Relaxed surfaces of WTa7Si16 (P3121)

Miller indices refer to the conventional cell with roughly a = 9.5 Å, c = 13.1 Å. A slab's termination, or an adsorbate's site, needn't be the most stable one. Unless it was free, the lattice is the bulk crystal's, which may come from another functional.

A (0001) slab with N added as an adsorbate (1 N, 48 Si, 21 Ta and 3 W atoms), relaxed in RPBE with the first 48 atoms held:
73
Lattice="9.6268 0 0 -4.8134 8.337 0 0 0 25.9401" pbc="T T F"
Si -1.218 2.906 5.788
Si 5.901 5.033 6.023
Si 1.266 5.07 6.006
Si 8.392 0.536 6.145
Si 3.64 3.558 6.071
Si -3.663 7.61 6.1
Si 1.279 7.614 6.129
Si 3.51 0.569 6.179
Ta 1.246 2.078 6.258
Ta 5.957 2.054 6.269
Ta -1.25 6.265 6.3
W 3.599 6.278 6.445
Si 6.09 3.529 8.341
Si 1.142 0.646 8.402
Si 5.958 0.644 8.398
Ta -1.187 2.081 8.409
Ta 3.63 2.093 8.388
Si 1.258 3.528 8.35
Si -1.277 4.817 8.382
Si 3.521 4.803 8.401
Ta 1.178 6.252 8.445
Ta 6.011 6.255 8.433
Si -1.148 7.679 8.436
Si 3.695 7.704 8.439
W 2.402 0 10.615
Ta 7.222 0 10.615
Si 0.008 1.32 10.62
Si 4.799 1.322 10.605
Si 2.407 2.833 10.61
Si 7.222 2.842 10.614
Ta 0 4.167 10.617
Ta 4.813 4.17 10.613
Si -2.407 5.504 10.62
Si 2.409 5.495 10.616
Si -0.014 7.015 10.625
Si 4.821 7.017 10.61
Si 3.653 0.654 12.8
Si 8.484 0.673 12.832
Ta 1.205 2.087 12.817
Ta 5.994 2.083 12.805
Si -1.26 3.491 12.835
Si 3.552 3.502 12.811
Si 1.257 4.827 12.824
Si 6.077 4.831 12.814
Ta -1.193 6.233 12.83
Ta 3.619 6.268 12.817
Si -3.659 7.684 12.803
Si 1.145 7.678 12.82
Si 6.032 0.631 15.018
Si 1.13 0.689 15.049
W -1.193 2.08 14.961
Ta 3.608 2.071 15.003
Si 1.192 3.523 15.014
Si -1.339 4.833 15.024
Ta 1.199 6.248 15
Si 3.726 7.668 15.003
Si 6.105 3.44 15.054
Si 3.502 4.827 15.052
Ta 5.995 6.224 15.11
Si -1.098 7.659 15.071
Ta -0.122 4.296 17.114
Ta 2.597 8.258 17.119
Ta 2.588 0.335 17.156
Ta 4.654 3.838 17.154
Si 5.132 1.247 17.339
Si -0.006 1.608 17.289
Si 7.282 2.644 17.312
Si 2.141 2.97 17.344
Si 2.352 5.534 17.343
N 5.676 5.604 17.45
Si -2.164 6.018 17.44
Si 0.209 7.024 17.381
Si 5.105 7.346 17.496

A (0001) slab with N added as an adsorbate (1 N, 48 Si, 21 Ta and 3 W atoms), relaxed in RPBE with the first 48 atoms held:
73
Lattice="9.6268 0 0 -4.8134 8.337 0 0 0 25.9401" pbc="T T F"
Si -1.218 2.906 5.788
Si 5.901 5.033 6.023
Si 1.266 5.07 6.006
Si 8.392 0.536 6.145
Si 3.64 3.558 6.071
Si -3.663 7.61 6.1
Si 1.279 7.614 6.129
Si 3.51 0.569 6.179
Ta 1.246 2.078 6.258
Ta 5.957 2.054 6.269
Ta -1.25 6.265 6.3
W 3.599 6.278 6.445
Si 6.09 3.529 8.341
Si 1.142 0.646 8.402
Si 5.958 0.644 8.398
Ta -1.187 2.081 8.409
Ta 3.63 2.093 8.388
Si 1.258 3.528 8.35
Si -1.277 4.817 8.382
Si 3.521 4.803 8.401
Ta 1.178 6.252 8.445
Ta 6.011 6.255 8.433
Si -1.148 7.679 8.436
Si 3.695 7.704 8.439
W 2.402 0 10.615
Ta 7.222 0 10.615
Si 0.008 1.32 10.62
Si 4.799 1.322 10.605
Si 2.407 2.833 10.61
Si 7.222 2.842 10.614
Ta 0 4.167 10.617
Ta 4.813 4.17 10.613
Si -2.407 5.504 10.62
Si 2.409 5.495 10.616
Si -0.014 7.015 10.625
Si 4.821 7.017 10.61
Si 3.653 0.654 12.8
Si 8.484 0.673 12.832
Ta 1.205 2.087 12.817
Ta 5.994 2.083 12.805
Si -1.26 3.491 12.835
Si 3.552 3.502 12.811
Si 1.257 4.827 12.824
Si 6.077 4.831 12.814
Ta -1.193 6.233 12.83
Ta 3.619 6.268 12.817
Si -3.659 7.684 12.803
Si 1.145 7.678 12.82
Si 6.023 0.642 15.007
Ta 3.604 2.094 15.004
W 8.411 2.081 14.963
Si 1.183 3.535 15.024
Si 6.085 3.47 15.048
Si -1.32 4.835 15.009
Ta 1.197 6.258 15
Si 3.741 7.669 15.016
Si 1.109 0.723 15.058
Si 3.501 4.844 15.064
Ta -3.59 6.284 15.105
Si -1.099 7.678 15.059
Ta -0.191 4.243 17.127
Ta 2.525 8.209 17.109
Ta 2.562 0.329 17.155
Ta 4.628 3.831 17.158
Si 5.078 1.197 17.337
Si -0.062 1.52 17.314
Si 7.224 2.56 17.291
Si 2.087 2.919 17.344
Si 2.199 5.479 17.373
Si 4.57 6.487 17.437
N -3.27 6.897 17.446
Si 0.053 6.967 17.352
Si -2.701 5.156 17.492

A (0001) slab with N added as an adsorbate (1 N, 48 Si, 21 Ta and 3 W atoms), relaxed in RPBE with the first 48 atoms held:
73
Lattice="9.6268 0 0 -4.8134 8.337 0 0 0 25.9401" pbc="T T F"
Si 4.801 1.565 6.035
Si -2.467 5.878 5.972
Si 7.251 2.518 6.147
Si 2.47 2.908 6.091
Si 2.395 5.472 6.134
Si -0.046 6.822 6.091
Si 4.848 7.042 6.088
Si -0.12 1.359 6.185
Ta 2.42 0.169 6.304
Ta -0.067 4.116 6.278
Ta 4.925 4.254 6.299
Ta 2.346 8.189 6.283
Si 1.117 0.687 8.414
Si 5.954 0.665 8.388
Ta 3.613 2.1 8.429
Si 1.243 3.502 8.385
Si 6.119 3.489 8.397
Si -1.277 4.811 8.384
Si 3.554 4.832 8.391
Ta 1.192 6.242 8.436
Ta -3.601 6.269 8.418
Si -1.134 7.682 8.368
Si 3.663 7.68 8.407
W 8.401 2.053 8.494
Si 3.653 0.654 10.64
Si 8.484 0.673 10.608
Ta 1.205 2.087 10.623
Ta 5.994 2.083 10.635
Si -1.26 3.491 10.605
Si 3.552 3.502 10.629
Si 1.257 4.827 10.616
Si 6.077 4.831 10.626
Ta -1.193 6.233 10.61
Ta 3.619 6.268 10.623
Si -3.659 7.684 10.637
Si 1.145 7.678 10.62
W 2.402 0 12.825
Ta 7.222 0 12.825
Si 0.008 1.32 12.82
Si 4.799 1.322 12.835
Si 2.407 2.833 12.831
Si 7.222 2.842 12.826
Ta 0 4.167 12.823
Ta 4.813 4.17 12.827
Si -2.407 5.504 12.82
Si 2.409 5.495 12.824
Si -0.014 7.015 12.815
Si 4.821 7.017 12.83
Si 5.948 0.65 15.037
Si 1.159 0.658 15.008
Ta -1.203 2.093 15.003
Si 1.262 3.504 15.033
Ta -3.593 6.263 15.004
Si -1.134 7.679 15.021
Si 3.704 7.731 14.996
Ta 3.615 2.083 15.078
Si 6.071 3.545 15.072
Si -1.27 4.805 15.057
Si 3.53 4.818 15.074
Ta 1.201 6.246 15.052
W 3.697 6.356 16.996
Ta -1.059 6.208 17.15
Ta 1.169 2.137 17.186
Ta 5.946 2.09 17.157
Si 3.58 0.528 17.287
Si 8.41 0.753 17.337
Si -3.624 7.687 17.301
Si 1.428 7.729 17.308
Si -1.306 3.375 17.391
Si 6.045 5.044 17.402
Si 3.794 3.723 17.452
Si 1.453 5.207 17.696
N 2.149 3.572 18.234

A (0001) slab (48 Si, 21 Ta and 3 W atoms), relaxed in RPBE with the first 48 atoms held:
72
Lattice="9.6268 0 0 -4.8134 8.337 0 0 0 25.9401" pbc="T T F"
Si 4.801 1.565 6.035
Si -2.467 5.878 5.972
Si 7.251 2.518 6.147
Si 2.47 2.908 6.091
Si 2.395 5.472 6.134
Si -0.046 6.822 6.091
Si 4.848 7.042 6.088
Si -0.12 1.359 6.185
Ta 2.42 0.169 6.304
Ta -0.067 4.116 6.278
Ta 4.925 4.254 6.299
Ta 2.346 8.189 6.283
Si 1.117 0.687 8.414
Si 5.954 0.665 8.388
Ta 3.613 2.1 8.429
Si 1.243 3.502 8.385
Si 6.119 3.489 8.397
Si -1.277 4.811 8.384
Si 3.554 4.832 8.391
Ta 1.192 6.242 8.436
Ta -3.601 6.269 8.418
Si -1.134 7.682 8.368
Si 3.663 7.68 8.407
W 8.401 2.053 8.494
Si 3.653 0.654 10.64
Si 8.484 0.673 10.608
Ta 1.205 2.087 10.623
Ta 5.994 2.083 10.635
Si -1.26 3.491 10.605
Si 3.552 3.502 10.629
Si 1.257 4.827 10.616
Si 6.077 4.831 10.626
Ta -1.193 6.233 10.61
Ta 3.619 6.268 10.623
Si -3.659 7.684 10.637
Si 1.145 7.678 10.62
W 2.402 0 12.825
Ta 7.222 0 12.825
Si 0.008 1.32 12.82
Si 4.799 1.322 12.835
Si 2.407 2.833 12.831
Si 7.222 2.842 12.826
Ta 0 4.167 12.823
Ta 4.813 4.17 12.827
Si -2.407 5.504 12.82
Si 2.409 5.495 12.824
Si -0.014 7.015 12.815
Si 4.821 7.017 12.83
Si 5.947 0.637 15.047
Ta 3.615 2.095 15.039
Ta 8.421 2.081 15.02
Si -1.264 4.825 15.047
Si 3.54 4.81 15.04
Ta -3.586 6.258 15.004
Ta 1.187 6.253 15.013
Si -1.14 7.703 15.024
Si 3.703 7.71 15.033
Si 1.14 0.653 15.057
Si 1.27 3.525 15.053
Si 6.07 3.512 15.075
W 3.714 6.256 17.01
Ta -1.168 6.269 17.129
Ta 5.95 2.015 17.167
Ta 1.11 2.159 17.182
Si 3.33 0.702 17.328
Si -1.397 3.453 17.344
Si 5.997 4.921 17.346
Si 8.418 0.704 17.354
Si 3.64 3.49 17.37
Si 1.415 5 17.417
Si -3.625 7.571 17.356
Si 1.472 7.552 17.378

A (0001) slab (48 Si, 21 Ta and 3 W atoms), relaxed in RPBE with the first 48 atoms held:
72
Lattice="9.6268 0 0 -4.8134 8.337 0 0 0 25.9401" pbc="T T F"
Si -1.218 2.906 5.788
Si 5.901 5.033 6.023
Si 1.266 5.07 6.006
Si 8.392 0.536 6.145
Si 3.64 3.558 6.071
Si -3.663 7.61 6.1
Si 1.279 7.614 6.129
Si 3.51 0.569 6.179
Ta 1.246 2.078 6.258
Ta 5.957 2.054 6.269
Ta -1.25 6.265 6.3
W 3.599 6.278 6.445
Si 6.09 3.529 8.341
Si 1.142 0.646 8.402
Si 5.958 0.644 8.398
Ta -1.187 2.081 8.409
Ta 3.63 2.093 8.388
Si 1.258 3.528 8.35
Si -1.277 4.817 8.382
Si 3.521 4.803 8.401
Ta 1.178 6.252 8.445
Ta 6.011 6.255 8.433
Si -1.148 7.679 8.436
Si 3.695 7.704 8.439
W 2.402 0 10.615
Ta 7.222 0 10.615
Si 0.008 1.32 10.62
Si 4.799 1.322 10.605
Si 2.407 2.833 10.61
Si 7.222 2.842 10.614
Ta 0 4.167 10.617
Ta 4.813 4.17 10.613
Si -2.407 5.504 10.62
Si 2.409 5.495 10.616
Si -0.014 7.015 10.625
Si 4.821 7.017 10.61
Si 3.653 0.654 12.8
Si 8.484 0.673 12.832
Ta 1.205 2.087 12.817
Ta 5.994 2.083 12.805
Si -1.26 3.491 12.835
Si 3.552 3.502 12.811
Si 1.257 4.827 12.824
Si 6.077 4.831 12.814
Ta -1.193 6.233 12.83
Ta 3.619 6.268 12.817
Si -3.659 7.684 12.803
Si 1.145 7.678 12.82
W 8.405 2.057 14.949
Si 1.124 0.683 15.027
Ta 3.611 2.099 15.012
Si 1.241 3.5 15.045
Si 3.549 4.835 15.041
Ta 1.191 6.24 15
Ta -3.605 6.267 15.024
Si 3.661 7.683 15.033
Si 5.952 0.665 15.054
Si 6.116 3.488 15.052
Si -1.28 4.813 15.059
Si -1.127 7.676 15.076
Ta 2.435 0.158 17.137
Ta 4.901 4.28 17.137
Si -0.096 1.361 17.246
Ta -0.058 4.104 17.155
Ta 2.352 8.211 17.157
Si 7.26 2.541 17.308
Si 2.455 2.901 17.341
Si 2.375 5.479 17.305
Si 4.857 7.064 17.349
Si 4.784 1.608 17.425
Si -0.005 6.794 17.375
Si -2.46 5.856 17.468
